Relaxed structures: amorphous Ge30Si28Se42

A learned potential made each cell by melting and quenching, and DFT then relaxed it at 0 K.

A cell of the glass, with its volume free (30 Ge, 42 Se and 28 Si atoms), relaxed in r2SCAN+rVV10:
100
Lattice="13.644 0 0 0 13.644 0 0 0 13.644" pbc="T T T"
Si 10.144 3.618 0.023
Ge 11.921 2.034 0.07
Se 8.41 2.099 0.163
Ge 4.697 3.111 0.274
Si 1.477 10.556 0.601
Si 10.51 7.02 0.725
Ge 3.282 5.035 0.921
Si 12.925 7.189 0.887
Se 7.207 12.262 0.915
Ge 11.109 10.286 0.999
Si 12.368 0 1.218
Ge 6.717 4.287 1.26
Se 3.489 1.452 1.612
Si 13.312 9.426 1.625
Ge 1.176 3.93 1.66
Se 9.869 5.061 1.78
Se 10.5 12.469 1.816
Se 5.194 6.314 1.947
Se 9.596 8.69 2.007
Se 2.791 11.426 2.283
Se 13.332 5.647 2.495
Se 0.08 0.252 2.999
Se 2.419 7.793 3.227
Se 8.459 1.802 3.514
Si 0.607 2.415 3.499
Ge 6.423 3.157 3.481
Si 4.473 1.669 3.696
Se 13.461 9.967 3.859
Si 4.255 6.676 4.029
Si 2.142 9.954 3.956
Se 5.384 13.193 4.049
Se 6.232 9.719 4.462
Se 12.455 3.375 4.636
Si 2.363 1.726 4.946
Se 8.996 12.199 4.873
Ge 7.43 0.345 5.036
Se 3.402 4.889 5.091
Se 1.986 13.165 5.266
Se 8.833 5.243 5.46
Si 5.571 7.814 5.598
Si 6.906 3.996 5.652
Se 11.28 8.963 5.98
Si 7.734 10.683 5.959
Ge 3.155 10.379 6.204
Se 0.405 6.611 6.275
Ge 7.715 7.048 6.443
Si 13.064 2.46 6.616
Se 12.35 0.314 6.696
Ge 4 12.786 6.686
Si 7.115 1.994 6.838
Ge 9.132 9.004 6.813
Se 1.683 2.688 6.973
Ge 5.062 4.905 7.042
Si 3.913 8.285 7.18
Ge 11.782 6.916 7.309
Se 0.936 10.625 7.437
Se 4.876 2.351 7.515
Se 6.863 11.862 7.692
Si 1.913 7.205 7.82
Se 8.796 1.746 8.378
Se 12.073 3.582 8.361
Ge 2.057 12.774 8.489
Si 13.413 0.04 8.718
Se 7.694 6.538 8.929
Se 2.417 5.348 9.104
Si 0.95 8.959 9.062
Ge 8.602 8.851 9.185
Ge 4.667 8.9 9.373
Se 12.212 11.816 9.367
Ge 6.608 10.313 9.483
Se 12.523 7.972 9.603
Ge 3.609 1.494 9.701
Si 12.772 2.029 9.933
Se 5.772 0.212 10.068
Si 7.54 1.679 10.287
Ge 5.739 6.959 10.467
Ge 2.643 9.619 10.651
Se 6.716 3.717 10.825
Se 2.585 11.973 10.757
Ge 10.382 8.72 10.883
Si 3.734 5.59 10.983
Se 0.501 3.526 11.094
Ge 4.4 3.256 11.417
Ge 6.281 11.788 11.418
Ge 11.299 1.033 11.58
Se 10.34 4.72 11.614
Ge 12.074 12.337 11.66
Si 8.956 0.817 11.95
Si 9.577 6.816 12.207
Se 7.318 7.377 12.383
Ge 10.329 10.776 12.367
Se 0.171 6.715 12.487
Se 1.609 0.7 12.644
Si 8.33 12.242 12.57
Ge 2.575 6.712 12.894
Si 2.901 9.086 12.986
Si 0.498 2.641 13.225
Ge 0.24 12.475 13.319
Ge 4.895 11.961 13.522
Se 5.026 9.453 13.604

A cell of the glass, with its volume free (30 Ge, 42 Se and 28 Si atoms), relaxed in r2SCAN+rVV10:
100
Lattice="13.7194 0 0 0 13.7194 0 0 0 13.7194" pbc="T T T"
Se 1.056 6.87 0.019
Si 5.267 10.497 0.212
Se 13.118 3.469 0.294
Si 8.798 13.226 0.474
Ge 8.426 4.694 0.635
Se 3.84 8.692 0.583
Si 9.112 10.905 0.676
Ge 2.994 0.385 0.898
Se 7.716 7.015 1.029
Si 12.084 12.839 0.999
Se 6.628 3.287 1.299
Ge 7.173 9.75 1.548
Ge 11.424 8.421 1.57
Si 11.151 10.791 1.877
Si 12.582 4.709 2.142
Ge 13.419 6.976 2.101
Se 1.227 10.922 2.113
Se 5.121 13.692 2.057
Si 10.223 4.939 2.304
Se 8.402 0.56 2.487
Si 9.518 7.167 2.485
Si 2.775 9.282 2.494
Se 12.304 0.396 2.946
Se 3.235 5.55 3.21
Si 1.785 7.332 3.351
Si 10.195 13.487 3.614
Ge 8.105 10.185 3.868
Se 4.456 9.725 4.027
Si 10.263 11.201 3.999
Si 4.351 0.185 4.127
Se 13.406 3.811 4.09
Se 2.262 1.113 4.271
Se 9.663 4.081 4.359
Ge 8.448 7.811 4.606
Se 6.148 3.333 4.815
Si 11.686 4.771 5.225
Se 12.015 7.032 5.16
Ge 4.67 11.795 5.214
Ge 3.751 6.298 5.448
Se 9.815 0.945 5.616
Si 5.822 1.24 5.62
Se 1.781 7.71 5.585
Ge 6.234 6.962 5.678
Se 13.299 10.225 5.701
Ge 7.054 11.421 5.656
Si 11.225 11.034 6.126
Si 7.721 13.658 6.206
Ge 10.058 7.541 6.522
Ge 2.089 1.423 6.683
Ge 6.522 4.713 6.721
Ge 11.573 13.329 6.925
Si 4.309 0.781 7.348
Se 1.368 3.643 7.268
Se 11.777 4.092 7.385
Si 3.154 5.038 7.494
Ge 0.951 10.983 7.598
Se 4.045 12.23 7.56
Ge 0.417 13.443 7.573
Si 7.634 10.235 7.657
Ge 6.229 8.242 7.811
Ge 10.037 9.682 7.787
Se 8.464 4.091 8.115
Si 10.202 5.639 8.088
Se 3.842 8.935 8.064
Se 0.2 7.282 8.532
Si 8.076 13.501 8.537
Ge 5.052 4.169 8.618
Ge 2.616 6.942 8.897
Se 10.352 0.063 9.04
Si 4.95 1.877 9.249
Se 7.295 11.596 9.515
Se 7.462 7.402 9.697
Se 7.153 1.49 9.798
Ge 10.783 11.167 9.802
Ge 13.336 11.182 9.791
Se 0.165 13.586 9.934
Ge 6.993 5.078 9.981
Si 10.939 5.61 10.362
Si 13.249 6.203 10.429
Se 3.271 1.416 10.685
Se 0.84 4.342 10.809
Ge 3.897 9.465 10.79
Se 10.414 3.421 10.951
Se 3.511 6.974 11.06
Ge 1.178 9.931 11.383
Ge 8.256 3.936 11.965
Se 9.821 6.795 11.988
Ge 13.464 8.005 11.978
Se 6.243 9.666 12.094
Se 10.346 10.403 12.384
Se 7.056 13.567 12.817
Ge 4.05 1.983 12.891
Ge 6.551 2.242 12.869
Si 11.268 8.349 12.888
Se 3.527 12.136 13.029
Si 1.164 4.596 13.067
Se 10.706 0.356 13.306
Se 0.146 13.092 13.318
Si 1.441 11.175 13.508
Se 3.325 4.225 13.622

A cell of the glass, with its volume free (30 Ge, 42 Se and 28 Si atoms), relaxed in r2SCAN+rVV10:
100
Lattice="13.7501 0 0 0 13.7501 0 0 0 13.7501" pbc="T T T"
Ge 12.458 1.003 0.01
Si 9.524 7.675 0.624
Si 10.307 1.875 0.669
Ge 10.958 5.719 0.668
Ge 4.956 0.584 0.831
Ge 6.135 10.496 0.903
Ge 8.716 0.061 0.97
Ge 2.878 13.076 0.97
Ge 3.435 6.3 1.089
Ge 3.744 10.798 1.541
Si 3.614 3.922 1.725
Se 10.137 11.996 1.65
Si 1.188 6.819 1.852
Ge 1.336 3.04 2.074
Se 7.566 3.781 2.099
Si 9.816 3.153 2.629
Ge 1.515 0.586 2.651
Se 4.819 7.48 2.7
Si 9.147 8.447 2.833
Si 11.409 4.926 2.893
Ge 7.539 10.294 2.986
Se 13.106 13.31 2.953
Ge 0.107 4.92 3.054
Si 5.527 0.919 3.173
Si 3.352 9.153 3.245
Ge 7.819 0.185 3.262
Se 1.12 8.637 3.257
Si 4.566 3.043 3.761
Si 9.13 11.933 3.829
Se 11.225 8.727 3.868
Se 8.441 6.666 4.142
Ge 4.511 12.639 4.095
Si 10.705 6.551 4.427
Se 8.821 2.21 4.595
Si 2.669 0.335 4.752
Se 5.636 4.839 4.758
Si 12.981 0.197 5.12
Ge 6.189 9.787 5.149
Se 12.433 2.463 5.235
Se 0.954 5.742 5.164
Se 2.988 2.528 5.369
Se 3.803 9.561 5.437
Se 6.512 12.176 5.857
Si 10.523 1.584 6.123
Se 11.132 13.16 6.244
Se 1.099 13.333 6.259
Se 11.061 5.741 6.556
Si 5.723 4.181 6.912
Si 13.329 5.451 6.884
Se 7.136 8.561 7.032
Se 6.164 1.955 7.251
Se 3.751 5.073 7.716
Se 12.943 10.624 7.764
Se 7.599 5.039 7.926
Si 5.839 11.815 8.026
Se 3.739 12.624 7.974
Se 13.58 3.52 8.165
Se 9.945 2.071 8.311
Se 0.42 6.97 8.409
Si 7.793 2.868 8.584
Si 5.934 9.546 8.72
Se 3.777 8.755 8.902
Se 10.366 8.726 9.194
Se 7.264 13.04 9.285
Ge 13.505 0.384 9.447
Ge 2.933 10.925 9.408
Ge 0.579 11.692 9.443
Se 3.861 1.799 9.687
Si 3.772 4.07 9.749
Si 0.139 5.132 9.717
Si 11.695 10.479 9.686
Se 10.522 12.21 10.542
Ge 1.8 0.992 10.764
Se 5.419 5.233 10.846
Se 7.639 2.253 10.859
Se 12.077 5.373 11.04
Ge 6.9 9.619 10.979
Se 2.039 4.949 11.072
Si 9.124 8.744 11.101
Se 13.53 10.019 11.092
Se 8.584 6.529 11.215
Ge 6.442 12.044 11.321
Se 3.962 11.464 11.582
Ge 12.423 13.434 11.617
Si 6.15 3.531 12.146
Ge 1.972 2.753 12.38
Ge 2.01 12.857 12.421
Ge 3.576 7.63 12.592
Ge 5.888 8.561 13.013
Se 10.254 9.385 13.009
Se 9.785 3.823 13.089
Ge 13.552 11.656 13.059
Si 12.913 5.362 13.182
Si 7.626 6.864 13.309
Ge 4.283 2.685 13.482
Se 0.141 7.383 13.603
Ge 0.007 3.158 13.742
Si 7.62 4.529 13.701
Se 2.425 9.487 13.726
Ge 6.705 12.8 13.671

A cell of the glass, with its volume free (30 Ge, 42 Se and 28 Si atoms), relaxed in r2SCAN+rVV10:
100
Lattice="13.7022 0 0 0 13.7022 0 0 0 13.7022" pbc="T T T"
Si 8.775 6.409 0.085
Se 4.831 0.125 0.175
Se 8.129 0.637 0.597
Ge 1.228 12.989 0.741
Si 2.845 1.045 0.818
Si 7.132 7.902 0.807
Se 10.421 3.229 0.896
Se 4.979 7.13 1.028
Ge 11.856 10.554 1.295
Si 2.495 11.009 1.336
Ge 0.148 4.629 1.41
Se 5.423 3.469 1.456
Si 6.195 1.26 1.594
Se 1.262 9.114 1.692
Ge 12.315 6.534 1.807
Ge 12.558 2.619 1.928
Si 10.097 5.416 1.898
Ge 13.116 0.159 2.203
Ge 9.311 1.55 2.433
Se 9.884 11.385 2.504
Ge 5.392 5.613 2.868
Se 8.021 8.45 2.865
Ge 2.78 1.819 3.108
Ge 13.652 10.606 3.072
Se 3.794 11.431 3.11
Si 10.799 13.363 3.147
Ge 1.581 4.001 3.335
Se 6.433 0.076 3.534
Si 7.35 6.569 4.028
Si 3.212 5.519 4.086
Ge 12.988 7.145 4.13
Se 1.006 0.39 4.18
Se 11.845 2.69 4.198
Si 8.23 2.794 4.25
Ge 9.201 5.022 4.173
Se 1.925 7.469 4.605
Ge 1.827 11.662 4.585
Ge 4.741 1.303 4.71
Se 12.383 9.325 4.717
Se 6.12 3.307 5.076
Ge 0.271 3.325 5.419
Se 8.943 10.094 5.543
Se 10.575 13.428 5.615
Ge 12.594 5.386 5.828
Se 6.319 7.32 5.946
Ge 8.928 1.524 6.166
Se 3.46 4.823 6.275
Ge 10.204 5.366 6.515
Se 4.728 11.338 6.661
Si 2.068 6.559 6.809
Ge 4.809 0.059 6.904
Si 9.73 11.619 7.04
Si 7.744 8.799 7.055
Se 13.55 11.739 7.246
Si 10.404 3.035 7.409
Ge 7.178 0.495 7.627
Se 12.409 1.917 7.772
Se 0.071 6.158 7.812
Si 6.36 10.423 8.058
Se 3.002 7.985 8.226
Ge 9.479 7.559 8.286
Si 2.989 0.454 8.479
Si 11.574 11.806 8.488
Si 7.929 12.116 8.499
Se 2.082 2.543 8.637
Se 5.493 3.407 8.703
Ge 0.682 8.758 8.883
Si 1.287 12.542 8.866
Si 11.722 0.361 9.335
Si 7.359 2.206 9.256
Si 9.484 3.054 9.538
Se 7.768 6.386 9.624
Se 2.347 10.747 9.827
Se 5.652 9.576 10.081
Se 11.651 10.405 10.281
Ge 9.561 8.928 10.42
Se 4.04 0.147 10.496
Ge 0.031 13.643 10.541
Si 4.956 2.289 10.62
Ge 1.176 2.042 10.825
Si 9.13 4.998 10.791
Se 8.192 12.246 10.781
Se 10.329 1.35 10.855
Se 13.305 3.803 11.144
Si 7.588 10.055 11.204
Se 11.176 5.896 11.259
Se 6.963 1.677 11.433
Ge 0.216 8.044 11.669
Se 4.14 3.947 11.876
Ge 1.314 10.282 12.012
Si 10.241 7.664 12.405
Si 0.06 12.319 12.496
Se 1.955 6.614 12.65
Se 7.881 4.609 12.683
Ge 2.377 2.73 12.847
Si 0.895 4.599 12.874
Se 3.49 10.611 13.044
Se 11.635 12.338 13.385
Se 7.193 10.017 13.525
Ge 12.202 8.321 13.67

A cell of the glass, with its volume free (30 Ge, 42 Se and 28 Si atoms), relaxed in r2SCAN+rVV10:
100
Lattice="13.7128 0 0 0 13.7128 0 0 0 13.7128" pbc="T T T"
Se 2.281 13.039 0.668
Se 6.223 13.334 0.653
Si 0.262 0.406 1.027
Ge 1.102 3.974 1.046
Ge 12.955 5.689 0.996
Si 8.255 4.095 1.211
Se 9.087 1.946 1.299
Ge 1.824 9.548 1.329
Se 6.004 4.243 1.528
Se 9.439 8.493 1.534
Si 6.001 6.55 1.744
Se 12.479 12.559 1.715
Ge 0.723 7.424 1.963
Si 7.551 0.542 2.252
Si 0.313 2.215 2.524
Ge 2.231 5.612 2.566
Si 0.222 11.04 2.593
Se 5.569 10.358 2.783
Si 11.651 4.946 2.855
Si 9.335 5.158 2.939
Ge 8.017 7.154 2.975
Si 3.537 9.184 2.976
Se 11.846 2.652 3.098
Ge 4.185 6.896 3.191
Se 8.764 12.66 3.407
Se 12.186 9.85 3.459
Se 6.252 1.355 3.938
Se 2.817 13.695 4.138
Ge 13.663 8.103 4.204
Si 1.587 11.79 4.396
Si 1.126 1.478 4.585
Se 9.019 3.82 4.759
Ge 1.215 5.079 4.791
Ge 12.565 5.985 4.836
Ge 2.907 9.995 5.124
Si 5.235 10.407 5.07
Si 7.465 13.501 5.085
Si 7.942 7.448 5.389
Si 4.565 6.675 5.519
Se 13.068 0.597 5.813
Se 2.162 3.119 5.763
Se 5.549 4.691 6.049
Se 9.973 8.385 5.986
Si 7.815 5.197 6.139
Ge 5.979 8.497 6.285
Se 6.163 12.101 6.31
Ge 1.122 8.736 6.392
Ge 0.406 12.254 6.433
Se 2.441 6.464 6.456
Se 8.761 0.606 6.795
Si 11.184 6.537 6.779
Se 12.317 10.689 6.766
Ge 7.721 2.874 7.544
Se 2.972 0.645 7.742
Ge 9.642 12.05 7.723
Si 9.451 5.35 7.901
Se 12.74 7.215 8.358
Ge 2.128 12.123 8.357
Se 9.834 3.282 8.697
Ge 6.023 9.09 8.704
Ge 12.243 9.522 8.915
Ge 7.861 10.722 9.089
Se 5.936 3.429 9.238
Si 2.072 2.012 9.312
Se 2.639 8.412 9.261
Ge 3.963 10.436 9.285
Se 13.506 1.811 9.379
Se 2.122 4.332 9.357
Se 5.689 13.536 9.538
Se 8.971 6.79 9.632
Se 10.856 13.105 9.64
Ge 9.881 9.288 9.784
Ge 6.281 6.822 10.22
Se 0.693 12.249 10.546
Si 0.264 3.703 10.618
Si 6.142 1.746 10.691
Se 11.905 4.578 10.856
Si 0.036 9.995 10.888
Ge 6.674 11.905 11.017
Ge 10.355 11.428 11.264
Si 1.844 8.568 11.395
Si 2.756 1.554 11.5
Se 8.206 1.611 11.62
Ge 4.364 11.131 11.68
Ge 10.869 8.183 11.85
Se 4.569 5.911 12.024
Se 1.133 6.502 12.035
Ge 2.673 12.931 12.009
Se 7.111 8.49 12.232
Se 4.707 2.227 12.413
Ge 12.455 6.327 12.374
Si 1.064 2.761 12.613
Si 7.747 13.318 12.64
Se 12.286 10.161 12.694
Se 12.981 1.337 12.932
Se 8.879 5.17 12.934
Ge 3.435 9.307 13.098
Si 9.003 7.469 13.283
Si 5.223 7.541 13.382
Se 9.684 12.411 13.383

A cell of the glass, with its volume free (30 Ge, 42 Se and 28 Si atoms), relaxed in r2SCAN+rVV10:
100
Lattice="13.6356 0 0 0 13.6356 0 0 0 13.6356" pbc="T T T"
Se 2.366 0.213 0.072
Ge 3.891 1.989 0.223
Se 2.806 4.055 0.191
Ge 4.804 5.455 0.339
Se 9.97 2.849 0.39
Ge 12.356 11.53 0.61
Se 6.819 4.295 0.967
Se 10.243 12.637 0.958
Se 2.785 9.657 1.319
Si 12.977 6.065 1.355
Se 12.54 9.225 1.547
Se 13.171 3.837 1.859
Se 4.312 6.863 2.201
Se 13.282 13.066 2.233
Se 4.951 1.435 2.256
Si 10.859 3.751 2.266
Se 6.206 10.822 2.259
Si 0.911 9.533 2.619
Se 10.036 5.732 2.839
Si 5.895 3.429 2.918
Si 4.077 10.539 3.028
Se 10.256 10.254 3.536
Se 2.995 12.484 3.535
Ge 12.43 7.107 3.554
Si 0.842 11.647 3.564
Si 4.439 5.154 3.734
Se 7.567 7.66 3.713
Se 10.503 2.123 3.79
Se 2.344 4.241 3.889
Se 1.073 7.932 4.191
Si 6.753 9.755 4.241
Se 8.409 13.164 4.224
Si 10.979 8.592 4.946
Ge 6.846 2.5 4.992
Se 4.58 9.459 5.008
Si 8.668 11.077 5.008
Se 12.843 4.817 5.101
Ge 6.28 0.017 5.357
Se 12.095 13.5 5.444
Si 9.182 2.983 5.468
Si 8.988 7.43 5.473
Se 2.123 1.072 5.591
Se 5.102 5.989 5.755
Ge 13.498 11.589 5.783
Si 1.381 4.61 5.937
Ge 9.555 5.261 6.264
Ge 5.513 3.786 6.643
Si 11.973 9.888 6.637
Ge 3.218 12.804 6.798
Si 11.804 5.233 7.118
Ge 9.964 11.165 7.098
Si 1.58 2.602 7.153
Se 1.88 6.415 7.244
Si 9.929 1.86 7.416
Si 10.988 13.368 7.419
Se 7.775 8.017 7.492
Si 1.103 12.093 7.771
Ge 6.813 0.07 7.886
Ge 3.745 2.911 8.129
Ge 13.338 6.728 8.275
Ge 4.467 0.595 8.373
Ge 8.389 5.715 8.382
Ge 11.625 3.243 8.466
Si 13.029 9.09 8.64
Ge 6.764 3.956 8.739
Se 1.513 9.985 8.68
Se 4.907 10.18 8.684
Si 8.092 1.917 8.846
Si 0.023 1.992 8.811
Ge 8.715 9.979 8.844
Ge 12.963 13.327 8.898
Ge 6.847 11.561 9.3
Ge 4.772 3.979 10.236
Se 9.728 6.041 10.322
Se 0.075 5.604 10.381
Si 10.442 3.843 10.476
Si 4.879 8.987 10.644
Ge 4.351 0.156 10.705
Se 1.282 2.475 10.786
Se 9.989 12.18 10.843
Se 6.578 7.437 10.929
Se 3.126 7.518 10.876
Ge 10.034 9.699 10.925
Se 8.969 2.136 10.973
Ge 12.452 9.276 11.018
Ge 1.956 0.064 11.283
Ge 13.037 13.153 11.358
Si 5.915 12.117 11.467
Si 4.818 6.093 11.568
Se 5.384 2.125 11.831
Si 13.058 7.091 11.97
Ge 0.187 10.975 12.294
Se 4.78 10.389 12.429
Ge 11.668 3.709 12.538
Ge 13.49 1.792 12.838
Se 8.732 9.572 12.94
Si 9.014 11.836 12.894
Se 7.149 13.129 13.098
Se 11.315 6.197 13.297
Se 1.044 6.859 13.63
